Relaxed structures from a DFT study of SiCl4 adsorbed on Si(100)-(2×1), with one Br on each dimer atom

They can include metastable forms and reference structures, such as a clean host or a free molecule. Learned potentials proposed many of the starting structures, and made any amorphous part.

A slab (Br8Cl4H16Si57), relaxed in r2SCAN+rVV10 with the first 32 atoms held:
85
Lattice="10.8715 0 0 0 10.8715 0 0 0 32" pbc="T T F"
H 0.806 0.806 5.004
H 6.24 0.804 5
H 1.912 1.912 5.004
H 7.349 1.914 5
H 3.524 3.524 5.004
H 8.958 3.522 5
H 4.63 4.63 5.004
H 10.067 4.632 5
H 0.804 6.24 5
H 6.242 6.242 5.004
H 1.914 7.349 5
H 7.348 7.348 5.004
H 3.522 8.958 5
H 8.959 8.959 5.004
H 4.632 10.067 5
H 10.066 10.066 5.004
Si 0 0 5.927
Si 5.436 0 5.927
Si 2.718 2.718 5.927
Si 8.154 2.718 5.927
Si 0 5.436 5.927
Si 5.436 5.436 5.927
Si 2.718 8.154 5.927
Si 8.154 8.154 5.927
Si 4.077 1.359 7.286
Si 9.513 1.359 7.286
Si 1.359 4.077 7.286
Si 6.795 4.077 7.286
Si 4.077 6.795 7.286
Si 9.513 6.795 7.286
Si 1.359 9.513 7.286
Si 6.795 9.513 7.286
Si 8.132 0.022 8.641
Si 5.458 2.696 8.643
Si 10.85 2.74 8.642
Si 8.176 5.415 8.643
Si 2.696 5.458 8.641
Si 0.022 8.132 8.644
Si 5.415 8.176 8.642
Si 2.74 10.85 8.643
Si 1.358 1.36 9.921
Si 4.077 4.08 9.921
Si 6.795 6.797 9.922
Si 9.511 9.513 9.921
Si 6.797 1.359 10.077
Si 9.514 4.077 10.078
Si 1.36 6.794 10.078
Si 4.078 9.512 10.077
Si 10.868 0.001 11.241
Si 2.717 2.721 11.241
Si 5.435 5.439 11.243
Si 8.154 8.155 11.245
Si 8.157 2.717 11.475
Si 0.002 5.436 11.477
Si 2.72 8.152 11.474
Si 5.44 10.87 11.473
Si 9.58 1.294 12.729
Si 4.015 1.427 12.713
Si 1.426 4.012 12.729
Si 6.732 4.145 12.718
Si 4.144 6.731 12.73
Si 9.45 6.862 12.725
Si 6.862 9.447 12.729
Si 1.292 9.577 12.716
Si 2.22 0.501 13.916
Si 0.512 2.209 13.937
Si 4.936 3.222 13.924
Si 3.228 4.929 13.936
Si 7.653 5.939 13.933
Si 5.944 7.648 13.941
Si 10.371 8.66 13.936
Si 8.661 10.367 13.938
Br 8.149 0.012 16.039
Br 0.024 2.703 16.048
Br 5.457 2.688 16.012
Br 2.724 5.437 16.041
Br 8.178 5.405 16.024
Br 0.017 8.139 16.032
Br 5.441 8.162 16.043
Br 2.743 10.819 16
Cl 5.327 0.218 18.753
Cl 3.035 2.603 18.892
Cl 2.23 10.354 19.622
Si 3.683 0.885 19.734
Cl 4.157 1.218 21.671

A slab (Br8Cl4H16Si57), relaxed in r2SCAN+rVV10 with the first 32 atoms held:
85
Lattice="10.8715 0 0 0 10.8715 0 0 0 32" pbc="T T F"
H 0.806 0.806 5.004
H 6.24 0.804 5
H 1.912 1.912 5.004
H 7.349 1.914 5
H 3.524 3.524 5.004
H 8.958 3.522 5
H 4.63 4.63 5.004
H 10.067 4.632 5
H 0.804 6.24 5
H 6.242 6.242 5.004
H 1.914 7.349 5
H 7.348 7.348 5.004
H 3.522 8.958 5
H 8.959 8.959 5.004
H 4.632 10.067 5
H 10.066 10.066 5.004
Si 0 0 5.927
Si 5.436 0 5.927
Si 2.718 2.718 5.927
Si 8.154 2.718 5.927
Si 0 5.436 5.927
Si 5.436 5.436 5.927
Si 2.718 8.154 5.927
Si 8.154 8.154 5.927
Si 4.077 1.359 7.286
Si 9.513 1.359 7.286
Si 1.359 4.077 7.286
Si 6.795 4.077 7.286
Si 4.077 6.795 7.286
Si 9.513 6.795 7.286
Si 1.359 9.513 7.286
Si 6.795 9.513 7.286
Si 8.132 0.022 8.644
Si 5.458 2.696 8.642
Si 10.85 2.74 8.644
Si 8.176 5.414 8.641
Si 2.696 5.458 8.643
Si 0.022 8.133 8.642
Si 5.414 8.176 8.644
Si 2.74 10.85 8.641
Si 1.359 1.357 9.921
Si 4.077 4.076 9.921
Si 6.797 6.795 9.921
Si 9.513 9.513 9.923
Si 6.795 1.36 10.079
Si 9.511 4.078 10.078
Si 1.358 6.796 10.077
Si 4.076 9.515 10.077
Si 0 0 11.246
Si 2.719 2.714 11.241
Si 5.438 5.434 11.241
Si 8.155 8.153 11.244
Si 5.434 0.002 11.475
Si 8.153 2.72 11.477
Si 10.868 5.438 11.474
Si 2.715 8.157 11.473
Si 9.578 1.295 12.725
Si 4.011 1.426 12.729
Si 1.421 4.009 12.714
Si 6.728 4.144 12.729
Si 4.144 6.733 12.714
Si 9.447 6.862 12.731
Si 6.861 9.449 12.72
Si 1.292 9.579 12.73
Si 2.212 0.506 13.938
Si 0.504 2.216 13.935
Si 4.925 3.23 13.937
Si 3.217 4.936 13.914
Si 7.645 5.944 13.938
Si 5.937 7.653 13.928
Si 10.364 8.662 13.942
Si 8.654 10.37 13.933
Br 8.12 0.024 16.024
Br 5.417 2.743 16.049
Br 10.855 2.735 16.032
Br 8.152 5.44 16.042
Br 2.657 5.462 15.995
Br 0.005 8.16 16.044
Br 5.402 8.166 16.019
Br 2.729 10.866 16.038
Cl 2.836 8.076 18.752
Cl 5.157 5.725 18.953
Cl 1.996 4.998 19.591
Si 3.432 6.415 19.748
Cl 3.717 6.872 21.696

A slab (Br8Cl4H16Si57), relaxed in r2SCAN+rVV10 with the first 32 atoms held:
85
Lattice="10.8715 0 0 0 10.8715 0 0 0 32" pbc="T T F"
H 0.806 0.806 5.004
H 6.24 0.804 5
H 1.912 1.912 5.004
H 7.349 1.914 5
H 3.524 3.524 5.004
H 8.958 3.522 5
H 4.63 4.63 5.004
H 10.067 4.632 5
H 0.804 6.24 5
H 6.242 6.242 5.004
H 1.914 7.349 5
H 7.348 7.348 5.004
H 3.522 8.958 5
H 8.959 8.959 5.004
H 4.632 10.067 5
H 10.066 10.066 5.004
Si 0 0 5.927
Si 5.436 0 5.927
Si 2.718 2.718 5.927
Si 8.154 2.718 5.927
Si 0 5.436 5.927
Si 5.436 5.436 5.927
Si 2.718 8.154 5.927
Si 8.154 8.154 5.927
Si 4.077 1.359 7.286
Si 9.513 1.359 7.286
Si 1.359 4.077 7.286
Si 6.795 4.077 7.286
Si 4.077 6.795 7.286
Si 9.513 6.795 7.286
Si 1.359 9.513 7.286
Si 6.795 9.513 7.286
Si 8.132 0.022 8.641
Si 5.458 2.696 8.643
Si 10.849 2.741 8.643
Si 8.175 5.415 8.644
Si 2.696 5.458 8.641
Si 0.022 8.132 8.643
Si 5.415 8.175 8.643
Si 2.74 10.85 8.643
Si 1.359 1.36 9.921
Si 4.078 4.08 9.92
Si 6.795 6.795 9.925
Si 9.51 9.512 9.92
Si 6.796 1.359 10.077
Si 9.512 4.078 10.079
Si 1.36 6.794 10.077
Si 4.078 9.512 10.078
Si 10.868 -0.001 11.238
Si 2.719 2.722 11.238
Si 5.435 5.436 11.247
Si 8.154 8.155 11.247
Si 5.438 -0.001 11.474
Si 8.153 2.718 11.476
Si 0 5.437 11.475
Si 2.719 8.152 11.474
Si 9.578 1.292 12.722
Si 4.013 1.428 12.715
Si 1.426 4.012 12.722
Si 6.728 4.141 12.728
Si 4.142 6.73 12.73
Si 9.449 6.861 12.728
Si 6.86 9.447 12.73
Si 1.29 9.576 12.715
Si 2.215 0.503 13.913
Si 0.507 2.211 13.927
Si 4.929 3.221 13.937
Si 3.221 4.93 13.937
Si 7.651 5.939 13.935
Si 5.943 7.647 13.941
Si 10.369 8.661 13.937
Si 8.66 10.368 13.937
Br 8.147 0.017 16.036
Br 5.431 2.702 16.038
Br 10.869 2.721 16.026
Br 2.701 5.442 16.036
Br 8.174 5.416 16.03
Br 0.016 8.158 16.038
Br 5.437 8.153 16.045
Br 2.764 10.825 15.992
Cl 0.178 0.179 18.887
Cl 2.527 2.516 18.898
Cl 3.322 10.237 19.5
Si 1.902 0.791 19.747
Cl 1.599 1.087 21.725

A slab (Br8Cl4H16Si57), relaxed in r2SCAN+rVV10 with the first 32 atoms held:
85
Lattice="10.8715 0 0 0 10.8715 0 0 0 32" pbc="T T F"
H 0.806 0.806 5.004
H 6.24 0.804 5
H 1.912 1.912 5.004
H 7.349 1.914 5
H 3.524 3.524 5.004
H 8.958 3.522 5
H 4.63 4.63 5.004
H 10.067 4.632 5
H 0.804 6.24 5
H 6.242 6.242 5.004
H 1.914 7.349 5
H 7.348 7.348 5.004
H 3.522 8.958 5
H 8.959 8.959 5.004
H 4.632 10.067 5
H 10.066 10.066 5.004
Si 0 0 5.927
Si 5.436 0 5.927
Si 2.718 2.718 5.927
Si 8.154 2.718 5.927
Si 0 5.436 5.927
Si 5.436 5.436 5.927
Si 2.718 8.154 5.927
Si 8.154 8.154 5.927
Si 4.077 1.359 7.286
Si 9.513 1.359 7.286
Si 1.359 4.077 7.286
Si 6.795 4.077 7.286
Si 4.077 6.795 7.286
Si 9.513 6.795 7.286
Si 1.359 9.513 7.286
Si 6.795 9.513 7.286
Si 8.133 0.021 8.644
Si 5.458 2.696 8.643
Si 10.85 2.74 8.643
Si 8.176 5.414 8.641
Si 2.696 5.458 8.643
Si 0.021 8.133 8.643
Si 5.414 8.176 8.643
Si 2.74 10.849 8.641
Si 1.358 1.356 9.92
Si 4.077 4.076 9.921
Si 6.797 6.796 9.92
Si 9.512 9.512 9.925
Si 6.795 1.359 10.079
Si 9.511 4.077 10.077
Si 1.358 6.796 10.078
Si 4.076 9.514 10.077
Si 0 0 11.247
Si 2.718 2.714 11.239
Si 5.439 5.436 11.239
Si 8.153 8.153 11.248
Si 5.435 -0.001 11.476
Si 8.154 2.718 11.476
Si 10.869 5.437 11.474
Si 2.716 8.156 11.474
Si 9.578 1.295 12.727
Si 4.01 1.424 12.724
Si 1.421 4.008 12.714
Si 6.729 4.143 12.724
Si 4.146 6.732 12.715
Si 9.447 6.86 12.731
Si 6.858 9.446 12.728
Si 1.293 9.577 12.73
Si 2.213 0.506 13.937
Si 0.506 2.215 13.936
Si 4.927 3.227 13.93
Si 3.219 4.934 13.912
Si 7.647 5.939 13.938
Si 5.939 7.646 13.937
Si 10.364 8.661 13.942
Si 8.655 10.37 13.935
Br 8.129 0.023 16.028
Br 0.001 2.733 16.036
Br 5.431 2.724 16.032
Br 8.159 5.42 16.038
Br 2.664 5.483 15.989
Br 5.418 8.147 16.038
Br 10.868 8.157 16.046
Br 2.734 10.864 16.036
Cl 2.824 2.811 18.87
Cl 5.093 5.22 18.972
Cl 1.901 5.924 19.473
Si 3.359 4.544 19.762
Cl 3.595 4.237 21.747
